Relaxed crystal structures

CsSr3Nb4O13 (P4/mmm), relaxed in r2SCAN:
{"group": "P4/mmm", "cell": {"a": 3.969, "c": 19.504}, "sites": [["Cs", "1d", 0.5, 0.5, 0.5], ["Sr", "1c", 0.5, 0.5, 0], ["Sr", "2h", 0.5, 0.5, 0.2223], ["Nb", "2g", 0, 0, 0.1064], ["Nb", "2g", 0, 0, 0.3286], ["O", "1a", 0, 0, 0], ["O", "4i", 0, 0.5, 0.0994], ["O", "2g", 0, 0, 0.2032], ["O", "4i", 0, 0.5, 0.3061], ["O", "2g", 0, 0, 0.4187]]}

SrNb2O4 (Pbcm), no spin, relaxed in r2SCAN:
{"group": "Pbcm", "cell": {"a": 5.092, "b": 12.536, "c": 5.879}, "sites": [["Sr", "4d", 0.1987, 0.0036, 0.25], ["Nb", "4c", 0.3455, 0.25, 0], ["Nb", "4d", 0.8429, 0.2472, 0.25], ["O", "8e", 0.0094, 0.1444, -0.0044], ["O", "4d", 0.5124, 0.1461, 0.25], ["O", "4d", 0.5114, 0.3507, 0.25]]}

RbSr3Nb8O16 (P21/m), relaxed in r2SCAN:
{"group": "P2_1/m", "cell": {"a": 5.105, "b": 5.895, "c": 25.801, "beta": 90}, "sites": [["Rb", "2e", 0.2037, 0.25, 0.5011], ["Sr", "2e", 0.1983, 0.25, 0.0018], ["Sr", "2e", 0.198, 0.75, 0.2412], ["Sr", "2e", 0.8011, 0.25, 0.2451], ["Nb", "4f", 0.3456, 0, 0.1213], ["Nb", "2e", 0.8427, 0.25, 0.12], ["Nb", "2e", 0.8427, 0.75, 0.1227], ["Nb", "4f", 0.6532, -0.0011, 0.3639], ["Nb", "2e", 0.1577, 0.25, 0.3629], ["Nb", "2e", 0.1547, 0.75, 0.3652], ["O", "4f", 0.0093, -0.0044, 0.0701], ["O", "4f", 0.0093, 0.0044, 0.1723], ["O", "2e", 0.5123, 0.25, 0.0709], ["O", "2e", 0.5121, 0.75, 0.1716], ["O", "2e", 0.5117, 0.25, 0.17], ["O", "2e", 0.5116, 0.75, 0.0725], ["O", "4f", 0.9901, -0.0043, 0.3126], ["O", "4f", 0.9876, 0.0035, 0.4113], ["O", "2e", 0.4868, 0.25, 0.3138], ["O", "2e", 0.4883, 0.75, 0.4117], ["O", "2e", 0.4886, 0.25, 0.4105], ["O", "2e", 0.4863, 0.75, 0.3152]]}

CsSr6Nb16O32 (Pmm2), relaxed in r2SCAN:
{"group": "Pmm2", "cell": {"a": 5.897, "b": 26.375, "c": 5.108}, "sites": [["Cs", "1d", 0.5, 0.5, 0.8315], ["Sr", "1a", 0, 0, 0.2026], ["Sr", "1c", 0.5, 0, 0.8063], ["Sr", "2h", 0.5, 0.2359, 0.1975], ["Sr", "2g", 0, 0.2398, 0.8013], ["Nb", "4i", 0.2498, 0.1187, 0.3452], ["Nb", "2g", 0, 0.1173, 0.8425], ["Nb", "2h", 0.5, 0.1202, 0.8425], ["Nb", "4i", 0.2539, 0.3563, 0.6534], ["Nb", "2g", 0, 0.3564, 0.1633], ["Nb", "2h", 0.5, 0.3573, 0.1524], ["O", "4i", 0.2537, 0.0687, 0.0098], ["O", "4i", 0.2453, 0.1687, 0.0091], ["O", "2g", 0, 0.0694, 0.5112], ["O", "2h", 0.5, 0.1679, 0.5116], ["O", "2g", 0, 0.1663, 0.5117], ["O", "2h", 0.5, 0.0711, 0.511], ["O", "4i", 0.2522, 0.306, 0.9913], ["O", "4i", 0.2466, 0.401, 0.9864], ["O", "2g", 0, 0.3073, 0.4885], ["O", "2h", 0.5, 0.4018, 0.4902], ["O", "2g", 0, 0.4007, 0.4923], ["O", "2h", 0.5, 0.3083, 0.4862]]}

Sr3InNb8O16 (P21/m), relaxed in r2SCAN:
{"group": "P2_1/m", "cell": {"a": 5.099, "b": 5.888, "c": 26.086, "beta": 89.15}, "sites": [["In", "2e", 0.2245, 0.25, 0.5211], ["Sr", "2e", 0.1983, 0.25, 0.0017], ["Sr", "2e", 0.18, 0.75, 0.2386], ["Sr", "2e", 0.7832, 0.25, 0.2425], ["Nb", "4f", 0.3365, 0, 0.1201], ["Nb", "2e", 0.8338, 0.25, 0.1187], ["Nb", "2e", 0.8336, 0.75, 0.1214], ["Nb", "4f", 0.625, 0.0008, 0.3597], ["Nb", "2e", 0.1289, 0.25, 0.3605], ["Nb", "2e", 0.1289, 0.75, 0.3612], ["O", "4f", 0.0041, -0.0044, 0.0694], ["O", "4f", -0.0036, 0.0044, 0.1706], ["O", "2e", 0.5071, 0.25, 0.0702], ["O", "2e", 0.4994, 0.75, 0.1698], ["O", "2e", 0.499, 0.25, 0.1683], ["O", "2e", 0.5061, 0.75, 0.0717], ["O", "4f", 0.9675, -0.0034, 0.3095], ["O", "4f", 0.9518, -0.0036, 0.4073], ["O", "2e", 0.4598, 0.25, 0.3104], ["O", "2e", 0.4651, 0.75, 0.4078], ["O", "2e", 0.4586, 0.25, 0.4055], ["O", "2e", 0.4635, 0.75, 0.3117]]}

KSr3Nb8O16 (P21/m), no spin, relaxed in r2SCAN:
{"group": "P2_1/m", "cell": {"a": 5.103, "b": 5.893, "c": 25.479, "beta": 90.04}, "sites": [["K", "2e", 0.1971, 0.25, 0.5012], ["Sr", "2e", 0.1983, 0.25, 0.0018], ["Sr", "2e", 0.199, 0.75, 0.2443], ["Sr", "2e", 0.8022, 0.25, 0.2482], ["Nb", "4f", 0.3461, 0, 0.1229], ["Nb", "2e", 0.8432, 0.25, 0.1215], ["Nb", "2e", 0.8432, 0.75, 0.1242], ["Nb", "4f", 0.6545, -0.0009, 0.3686], ["Nb", "2e", 0.1589, 0.25, 0.3675], ["Nb", "2e", 0.1566, 0.75, 0.3699], ["O", "4f", 0.0096, -0.0044, 0.071], ["O", "4f", 0.01, 0.0044, 0.1745], ["O", "2e", 0.5126, 0.25, 0.0718], ["O", "2e", 0.5127, 0.75, 0.1737], ["O", "2e", 0.5125, 0.25, 0.1722], ["O", "2e", 0.512, 0.75, 0.0734], ["O", "4f", 0.9913, -0.0044, 0.3166], ["O", "4f", 0.9893, 0.0034, 0.4166], ["O", "2e", 0.488, 0.25, 0.3178], ["O", "2e", 0.4909, 0.75, 0.4169], ["O", "2e", 0.4892, 0.25, 0.4156], ["O", "2e", 0.4877, 0.75, 0.3192]]}

NaSr6Nb16O32 (Pmm2), relaxed in r2SCAN:
{"group": "Pmm2", "cell": {"a": 5.893, "b": 24.828, "c": 5.105}, "sites": [["Na", "1d", 0.5, 0.5, 0.8168], ["Sr", "1a", 0, 0, 0.2027], ["Sr", "1c", 0.5, 0, 0.8063], ["Sr", "2h", 0.5, 0.2506, 0.1975], ["Sr", "2g", 0, 0.2547, 0.8008], ["Nb", "4i", 0.2498, 0.1261, 0.3452], ["Nb", "2g", 0, 0.1247, 0.8426], ["Nb", "2h", 0.5, 0.1277, 0.8425], ["Nb", "4i", 0.2461, 0.3782, 0.6496], ["Nb", "2g", 0, 0.3785, 0.1503], ["Nb", "2h", 0.5, 0.3799, 0.1603], ["O", "4i", 0.2537, 0.073, 0.0098], ["O", "4i", 0.2453, 0.1792, 0.0091], ["O", "2g", 0, 0.0737, 0.5112], ["O", "2h", 0.5, 0.1785, 0.5117], ["O", "2g", 0, 0.1768, 0.5117], ["O", "2h", 0.5, 0.0755, 0.5109], ["O", "4i", 0.2553, 0.3252, 0.9888], ["O", "4i", 0.2554, 0.4264, 0.981], ["O", "2g", 0, 0.3259, 0.4804], ["O", "2h", 0.5, 0.427, 0.4948], ["O", "2g", 0, 0.425, 0.4857], ["O", "2h", 0.5, 0.3274, 0.4877]]}

RbSr6InNb16O32 (Pm), relaxed in r2SCAN:
{"group": "Pm", "cell": {"a": 5.103, "b": 5.893, "c": 25.876, "beta": 89.55}, "sites": [["In", "1a", 0.233, 0, 0.5167], ["Rb", "1b", 0.7974, 0.5, 0.4965], ["Sr", "1a", 0.1983, 0, 0.0018], ["Sr", "1b", 0.8018, 0.5, 0.9983], ["Sr", "1b", 0.1886, 0.5, 0.2404], ["Sr", "1a", 0.8115, 0, 0.7596], ["Sr", "1a", 0.7914, 0, 0.2444], ["Sr", "1b", 0.2083, 0.5, 0.7559], ["Nb", "2c", 0.3408, 0.25, 0.121], ["Nb", "2c", 0.6593, 0.25, 0.879], ["Nb", "1a", 0.838, 0, 0.1196], ["Nb", "1b", 0.1621, 0.5, 0.8803], ["Nb", "1b", 0.8379, 0.5, 0.1223], ["Nb", "1a", 0.1622, 0, 0.8776], ["Nb", "2c", 0.6392, 0.2514, 0.363], ["Nb", "2c", 0.3619, 0.2505, 0.6374], ["Nb", "1a", 0.1443, 0, 0.3627], ["Nb", "1b", 0.8582, 0.5, 0.6374], ["Nb", "1b", 0.1402, 0.5, 0.3641], ["Nb", "1a", 0.86, 0, 0.6357], ["O", "2c", 0.0065, 0.2544, 0.0699], ["O", "2c", 0.9935, 0.2456, 0.93], ["O", "2c", 0.0025, 0.2456, 0.1719], ["O", "2c", 0.9976, 0.2544, 0.828], ["O", "1a", 0.5096, 0, 0.0707], ["O", "1b", 0.4906, 0.5, 0.9292], ["O", "1b", 0.5054, 0.5, 0.1711], ["O", "1a", 0.4946, 0, 0.8288], ["O", "1a", 0.505, 0, 0.1696], ["O", "1b", 0.4951, 0.5, 0.8303], ["O", "1b", 0.5087, 0.5, 0.0722], ["O", "1a", 0.4913, 0, 0.9277], ["O", "2c", 0.9786, 0.2535, 0.3118], ["O", "2c", 0.0224, 0.2461, 0.6881], ["O", "2c", 0.971, 0.248, 0.4094], ["O", "2c", 0.0323, 0.2495, 0.5889], ["O", "1a", 0.4739, 0, 0.3131], ["O", "1b", 0.5282, 0.5, 0.6873], ["O", "1b", 0.4733, 0.5, 0.4101], ["O", "1a", 0.5234, 0, 0.5883], ["O", "1a", 0.4735, 0, 0.4091], ["O", "1b", 0.528, 0.5, 0.5907], ["O", "1b", 0.4744, 0.5, 0.3143], ["O", "1a", 0.5267, 0, 0.6856]]}

CsNaSr6Nb16O32 (Pm), no spin, relaxed in r2SCAN:
{"group": "Pm", "cell": {"a": 5.104, "b": 5.895, "c": 25.917, "beta": 89.3}, "sites": [["Na", "1a", 0.2327, 0, 0.5241], ["Cs", "1b", 0.8044, 0.5, 0.4976], ["Sr", "1a", 0.1982, 0, 0.0017], ["Sr", "1b", 0.8018, 0.5, 0.9982], ["Sr", "1b", 0.1834, 0.5, 0.2399], ["Sr", "1a", 0.8171, 0, 0.7599], ["Sr", "1a", 0.786, 0, 0.244], ["Sr", "1b", 0.2136, 0.5, 0.7561], ["Nb", "2c", 0.3381, 0.25, 0.1207], ["Nb", "2c", 0.6619, 0.25, 0.8791], ["Nb", "1a", 0.8353, 0, 0.1194], ["Nb", "1b", 0.1647, 0.5, 0.8804], ["Nb", "1b", 0.8352, 0.5, 0.122], ["Nb", "1a", 0.1648, 0, 0.8777], ["Nb", "2c", 0.6323, 0.2516, 0.3624], ["Nb", "2c", 0.3712, 0.25, 0.638], ["Nb", "1a", 0.1385, 0, 0.3619], ["Nb", "1b", 0.8684, 0.5, 0.6383], ["Nb", "1b", 0.1327, 0.5, 0.3631], ["Nb", "1a", 0.8677, 0, 0.6361], ["O", "2c", 0.0049, 0.2544, 0.0697], ["O", "2c", 0.995, 0.2456, 0.93], ["O", "2c", -0.0014, 0.2456, 0.1715], ["O", "2c", 1.0014, 0.2544, 0.8282], ["O", "1a", 0.508, 0, 0.0705], ["O", "1b", 0.4921, 0.5, 0.9293], ["O", "1b", 0.5016, 0.5, 0.1707], ["O", "1a", 0.4984, 0, 0.829], ["O", "1a", 0.5012, 0, 0.1692], ["O", "1b", 0.4988, 0.5, 0.8305], ["O", "1b", 0.5072, 0.5, 0.072], ["O", "1a", 0.4928, 0, 0.9277], ["O", "2c", 0.9727, 0.253, 0.3111], ["O", "2c", 0.0302, 0.2453, 0.6885], ["O", "2c", 0.9647, 0.246, 0.4085], ["O", "2c", 0.0424, 0.2492, 0.5896], ["O", "1a", 0.4689, 0, 0.3129], ["O", "1b", 0.5356, 0.5, 0.6879], ["O", "1b", 0.4636, 0.5, 0.4094], ["O", "1a", 0.5341, 0, 0.5892], ["O", "1a", 0.4639, 0, 0.4095], ["O", "1b", 0.536, 0.5, 0.5922], ["O", "1b", 0.4686, 0.5, 0.3136], ["O", "1a", 0.534, 0, 0.686]]}

CsNaSr6Nb16O32 (Pm), relaxed in r2SCAN:
{"group": "Pm", "cell": {"a": 5.104, "b": 5.895, "c": 25.915, "beta": 89.28}, "sites": [["Na", "1a", 0.2332, 0, 0.524], ["Cs", "1b", 0.8044, 0.5, 0.4976], ["Sr", "1a", 0.1982, 0, 0.0017], ["Sr", "1b", 0.8018, 0.5, 0.9982], ["Sr", "1b", 0.1831, 0.5, 0.2399], ["Sr", "1a", 0.8174, 0, 0.7599], ["Sr", "1a", 0.7856, 0, 0.244], ["Sr", "1b", 0.214, 0.5, 0.7561], ["Nb", "2c", 0.3379, 0.25, 0.1207], ["Nb", "2c", 0.6621, 0.25, 0.8791], ["Nb", "1a", 0.8351, 0, 0.1194], ["Nb", "1b", 0.1649, 0.5, 0.8804], ["Nb", "1b", 0.835, 0.5, 0.122], ["Nb", "1a", 0.165, 0, 0.8777], ["Nb", "2c", 0.6318, 0.2517, 0.3625], ["Nb", "2c", 0.3717, 0.25, 0.638], ["Nb", "1a", 0.1381, 0, 0.3619], ["Nb", "1b", 0.8688, 0.5, 0.6382], ["Nb", "1b", 0.1322, 0.5, 0.3632], ["Nb", "1a", 0.8683, 0, 0.6361], ["O", "2c", 0.0048, 0.2544, 0.0697], ["O", "2c", 0.9951, 0.2456, 0.93], ["O", "2c", 0.9984, 0.2456, 0.1715], ["O", "2c", 0.0016, 0.2544, 0.8282], ["O", "1a", 0.5079, 0, 0.0705], ["O", "1b", 0.4922, 0.5, 0.9292], ["O", "1b", 0.5014, 0.5, 0.1707], ["O", "1a", 0.4986, 0, 0.829], ["O", "1a", 0.501, 0, 0.1692], ["O", "1b", 0.499, 0.5, 0.8305], ["O", "1b", 0.5071, 0.5, 0.0721], ["O", "1a", 0.4929, 0, 0.9277], ["O", "2c", 0.9723, 0.2529, 0.3112], ["O", "2c", 0.0306, 0.2453, 0.6885], ["O", "2c", 0.9642, 0.246, 0.4086], ["O", "2c", 0.0429, 0.2492, 0.5896], ["O", "1a", 0.4686, 0, 0.3129], ["O", "1b", 0.536, 0.5, 0.6879], ["O", "1b", 0.463, 0.5, 0.4094], ["O", "1a", 0.5348, 0, 0.5891], ["O", "1a", 0.4633, 0, 0.4095], ["O", "1b", 0.5365, 0.5, 0.5922], ["O", "1b", 0.4682, 0.5, 0.3136], ["O", "1a", 0.5345, 0, 0.686]]}

CsNaSr6Nb16O32 (Pm), relaxed in r2SCANh:
{"group": "Pm", "cell": {"a": 5.089, "b": 5.879, "c": 25.847, "beta": 89.29}, "sites": [["Na", "1a", 0.2367, 0, 0.5223], ["Cs", "1b", 0.8048, 0.5, 0.4972], ["Sr", "1a", 0.1983, 0, 0.0017], ["Sr", "1b", 0.8017, 0.5, 0.9982], ["Sr", "1b", 0.1831, 0.5, 0.2404], ["Sr", "1a", 0.8172, 0, 0.7597], ["Sr", "1a", 0.7854, 0, 0.2444], ["Sr", "1b", 0.2141, 0.5, 0.756], ["Nb", "2c", 0.3379, 0.25, 0.1207], ["Nb", "2c", 0.6622, 0.25, 0.879], ["Nb", "1a", 0.8351, 0, 0.1194], ["Nb", "1b", 0.1649, 0.5, 0.8803], ["Nb", "1b", 0.8349, 0.5, 0.1221], ["Nb", "1a", 0.1651, 0, 0.8776], ["Nb", "2c", 0.6312, 0.2515, 0.3627], ["Nb", "2c", 0.3712, 0.2501, 0.6377], ["Nb", "1a", 0.1376, 0, 0.3622], ["Nb", "1b", 0.8683, 0.5, 0.638], ["Nb", "1b", 0.1319, 0.5, 0.3634], ["Nb", "1a", 0.8675, 0, 0.6358], ["O", "2c", 0.0048, 0.2543, 0.0698], ["O", "2c", 0.9952, 0.2457, 0.9299], ["O", "2c", 0.9985, 0.2457, 0.1714], ["O", "2c", 0.0017, 0.2543, 0.8282], ["O", "1a", 0.5076, 0, 0.0707], ["O", "1b", 0.4925, 0.5, 0.9291], ["O", "1b", 0.5008, 0.5, 0.1706], ["O", "1a", 0.4989, 0, 0.8289], ["O", "1a", 0.5012, 0, 0.1691], ["O", "1b", 0.499, 0.5, 0.8305], ["O", "1b", 0.5071, 0.5, 0.0722], ["O", "1a", 0.493, 0, 0.9275], ["O", "2c", 0.9723, 0.253, 0.3113], ["O", "2c", 0.0308, 0.2453, 0.6881], ["O", "2c", 0.9644, 0.246, 0.4088], ["O", "2c", 0.0434, 0.2491, 0.5895], ["O", "1a", 0.4683, 0, 0.3131], ["O", "1b", 0.5359, 0.5, 0.6875], ["O", "1b", 0.4635, 0.5, 0.4096], ["O", "1a", 0.5348, 0, 0.589], ["O", "1a", 0.4634, 0, 0.4097], ["O", "1b", 0.5368, 0.5, 0.5921], ["O", "1b", 0.4683, 0.5, 0.3138], ["O", "1a", 0.5347, 0, 0.6856]]}

CsNaSr6Nb16O32 (Pm), relaxed in r2SCAN:
{"group": "Pm", "cell": {"a": 5.104, "b": 5.894, "c": 25.445, "beta": 89.93}, "sites": [["Sr", "1a", 0.21, 0, 0.503], ["Cs", "1b", 0.795, 0.5, 0.4988], ["Na", "1a", 0.2168, 0, 0.0019], ["Sr", "1b", 0.8203, 0.5, 0.9987], ["Sr", "1b", 0.1969, 0.5, 0.2425], ["Sr", "1a", 0.8083, 0, 0.7577], ["Sr", "1a", 0.7999, 0, 0.2465], ["Sr", "1b", 0.2044, 0.5, 0.7538], ["Nb", "2c", 0.3459, 0.2491, 0.1215], ["Nb", "2c", 0.6588, 0.2494, 0.8785], ["Nb", "1a", 0.842, 0, 0.1199], ["Nb", "1b", 0.1628, 0.5, 0.8798], ["Nb", "1b", 0.843, 0.5, 0.1238], ["Nb", "1a", 0.1629, 0, 0.878], ["Nb", "2c", 0.6539, 0.2507, 0.3679], ["Nb", "2c", 0.3559, 0.2497, 0.6334], ["Nb", "1a", 0.1588, 0, 0.3661], ["Nb", "1b", 0.8534, 0.5, 0.6339], ["Nb", "1b", 0.1553, 0.5, 0.3684], ["Nb", "1a", 0.8537, 0, 0.6313], ["O", "2c", 0.0109, 0.2541, 0.0716], ["O", "2c", 0.9946, 0.247, 0.9288], ["O", "2c", 0.0093, 0.2443, 0.1736], ["O", "2c", 0.9966, 0.2536, 0.8269], ["O", "1a", 0.5074, 0, 0.072], ["O", "1b", 0.4955, 0.5, 0.9284], ["O", "1b", 0.5107, 0.5, 0.1725], ["O", "1a", 0.492, 0, 0.8279], ["O", "1a", 0.5118, 0, 0.1708], ["O", "1b", 0.4939, 0.5, 0.8293], ["O", "1b", 0.5147, 0.5, 0.0735], ["O", "1a", 0.4912, 0, 0.927], ["O", "2c", 0.99, 0.2535, 0.3156], ["O", "2c", 0.0184, 0.2449, 0.6848], ["O", "2c", 0.9948, 0.2397, 0.4168], ["O", "2c", 0.0277, 0.2468, 0.5827], ["O", "1a", 0.4898, 0, 0.3174], ["O", "1b", 0.5236, 0.5, 0.6844], ["O", "1b", 0.4813, 0.5, 0.4155], ["O", "1a", 0.516, 0, 0.5813], ["O", "1a", 0.484, 0, 0.4181], ["O", "1b", 0.5153, 0.5, 0.5868], ["O", "1b", 0.4877, 0.5, 0.3178], ["O", "1a", 0.5226, 0, 0.6819]]}

CsSr3Nb8O16 (P21/m), relaxed in r2SCAN:
{"group": "P2_1/m", "cell": {"a": 5.108, "b": 5.898, "c": 26.177, "beta": 89.9}, "sites": [["Cs", "2e", 0.2212, 0.25, 0.5012], ["Sr", "2e", 0.1982, 0.25, 0.0018], ["Sr", "2e", 0.196, 0.75, 0.2377], ["Sr", "2e", 0.7991, 0.25, 0.2416], ["Nb", "4f", 0.3446, 0, 0.1195], ["Nb", "2e", 0.8417, 0.25, 0.1182], ["Nb", "2e", 0.8417, 0.75, 0.1209], ["Nb", "4f", 0.6504, -0.0013, 0.3586], ["Nb", "2e", 0.1548, 0.25, 0.3578], ["Nb", "2e", 0.1511, 0.75, 0.36], ["O", "4f", 0.0087, -0.0044, 0.0691], ["O", "4f", 0.0079, 0.0044, 0.1698], ["O", "2e", 0.5117, 0.25, 0.0699], ["O", "2e", 0.5106, 0.75, 0.1691], ["O", "2e", 0.5104, 0.25, 0.1676], ["O", "2e", 0.5111, 0.75, 0.0714], ["O", "4f", 0.9876, -0.0042, 0.3081], ["O", "4f", 0.9841, 0.0035, 0.4052], ["O", "2e", 0.4841, 0.25, 0.3093], ["O", "2e", 0.4842, 0.75, 0.4057], ["O", "2e", 0.486, 0.25, 0.4045], ["O", "2e", 0.4834, 0.75, 0.3106]]}

CsSr3Nb8O16 (P-1), relaxed in r2SCAN:
{"group": "P-1", "cell": {"a": 5.108, "b": 5.898, "c": 26.353, "alpha": 83.48, "beta": 89.98, "gamma": 90}, "sites": [["Cs", "2i", 0.7235, 0.2481, 0.5015], ["Sr", "2i", 0.1983, 0.2491, 0.0018], ["Sr", "2i", 0.1978, 0.6296, 0.2376], ["Sr", "2i", 0.8004, 0.1271, 0.2415], ["Nb", "2i", 0.3454, 0.9394, 0.1195], ["Nb", "2i", 0.3454, 0.4393, 0.1195], ["Nb", "2i", 0.8425, 0.19, 0.1182], ["Nb", "2i", 0.8425, 0.6886, 0.1209], ["Nb", "2i", 0.6539, 0.8163, 0.3588], ["Nb", "2i", 0.6535, 0.3198, 0.3583], ["Nb", "2i", 0.158, 0.0686, 0.358], ["Nb", "2i", 0.1538, 0.5671, 0.3597], ["O", "2i", 1.0091, 0.9605, 0.0691], ["O", "2i", 1.0092, 0.4693, 0.0691], ["O", "2i", 1.009, 0.9182, 0.1698], ["O", "2i", 1.009, 0.4094, 0.1698], ["O", "2i", 0.5122, 0.2145, 0.0699], ["O", "2i", 0.5118, 0.6642, 0.169], ["O", "2i", 0.5114, 0.165, 0.1675], ["O", "2i", 0.5116, 0.7137, 0.0714], ["O", "2i", 0.9903, 0.8399, 0.3081], ["O", "2i", 0.991, 0.3474, 0.3078], ["O", "2i", 0.9856, 0.7972, 0.4048], ["O", "2i", 0.9879, 0.2919, 0.4045], ["O", "2i", 0.4863, 0.0924, 0.3094], ["O", "2i", 0.4896, 0.5431, 0.406], ["O", "2i", 0.4887, 0.0456, 0.4051], ["O", "2i", 0.4861, 0.5931, 0.3105]]}

CsSr3Nb8O16 (Pm), relaxed in r2SCAN:
{"group": "Pm", "cell": {"a": 5.112, "b": 5.903, "c": 13.003, "beta": 90.23}, "sites": [["Sr", "1a", 0.1985, 0, 0.0035], ["Sr", "1b", 0.802, 0.5, 0.9956], ["Sr", "1b", 0.2079, 0.5, 0.4939], ["Cs", "1a", 0.7932, 0, 0.5021], ["Nb", "2c", 0.3516, 0.2503, 0.239], ["Nb", "2c", 0.6537, 0.2492, 0.7583], ["Nb", "1a", 0.849, 0, 0.238], ["Nb", "1b", 0.1588, 0.5, 0.7617], ["Nb", "1b", 0.8494, 0.5, 0.2431], ["Nb", "1a", 0.1552, 0, 0.7572], ["O", "2c", 0.0134, 0.2551, 0.1385], ["O", "2c", 0.9907, 0.2465, 0.8605], ["O", "1a", 0.5187, 0, 0.1392], ["O", "1b", 0.4905, 0.5, 0.857], ["O", "1b", 0.5176, 0.5, 0.1442], ["O", "1a", 0.4882, 0, 0.8561], ["O", "2c", 0.0242, 0.2533, 0.338], ["O", "2c", 0.9941, 0.2604, 0.6625], ["O", "1b", 0.5124, 0.5, 0.3409], ["O", "1a", 0.4805, 0, 0.6651], ["O", "1a", 0.5116, 0, 0.33], ["O", "1b", 0.4832, 0.5, 0.66]]}
